Relaxed point defects in Si3Fe2Ni (Cmmm)

Each is one defect in a periodic cell, named by the atoms that it adds and removes. Nearby atoms may have rearranged, and its site needn't be the most stable one. Unless it was free, the lattice is the bulk crystal's, which may come from another functional.

One interstitial H atom (Fe14HNi7Si21, net moment 2.1 μB), relaxed in r2SCAN with the lattice free:
43
Lattice="-1.5209 5.3969 4.8788 -6.3228 -6.3046 -2.0885 3.8917 -0.5901 8.2603" pbc="T T T"
Si -4.331 -4.202 0.362
Si -2.341 -2.297 0.582
Ni -1.466 -0.117 0.898
Fe -4.283 -2.588 1.968
H -5.075 -1.25 2.294
Si -3.37 -0.397 2.323
Si -1.757 1.782 2.474
Si -0.699 -0.514 3.08
Si -4.167 -4.568 3.187
Si -2.372 -2.752 3.247
Fe 0.172 1.564 3.8
Fe -3.776 1.356 3.888
Fe -1.861 3.387 4.097
Ni -2.46 -0.857 4.436
Fe -2.124 -4.713 4.487
Ni -6.725 -1.094 4.547
Fe -4.425 -2.846 4.714
Fe -0.505 -2.472 4.66
Si -4.53 -0.597 4.806
Si 0.38 -0.42 5.214
Si -1.75 1.289 5.212
Si 0.036 3.3 5.403
Si -2.442 -2.789 6.075
Ni 2.366 -0.388 6.477
Ni -1.527 -0.67 6.635
Fe -3.723 0.961 6.581
Ni -5.572 -0.993 6.738
Fe 0.261 1.294 6.67
Fe -1.874 2.993 6.778
Fe -2.288 -4.827 7.19
Fe -0.396 -2.835 7.491
Si -3.521 -1.033 7.773
Si 0.451 -0.722 7.861
Si -1.73 1.119 8.039
Si 2.147 1.46 8.001
Si -0.025 3.137 8.231
Si -2.433 -3.166 8.842
Ni -1.569 -0.987 9.176
Fe 0.217 1.004 9.437
Fe 1.947 3.167 9.594
Si -3.512 -1.294 10.601
Si -1.78 0.884 10.772
Si 0.001 2.811 10.982
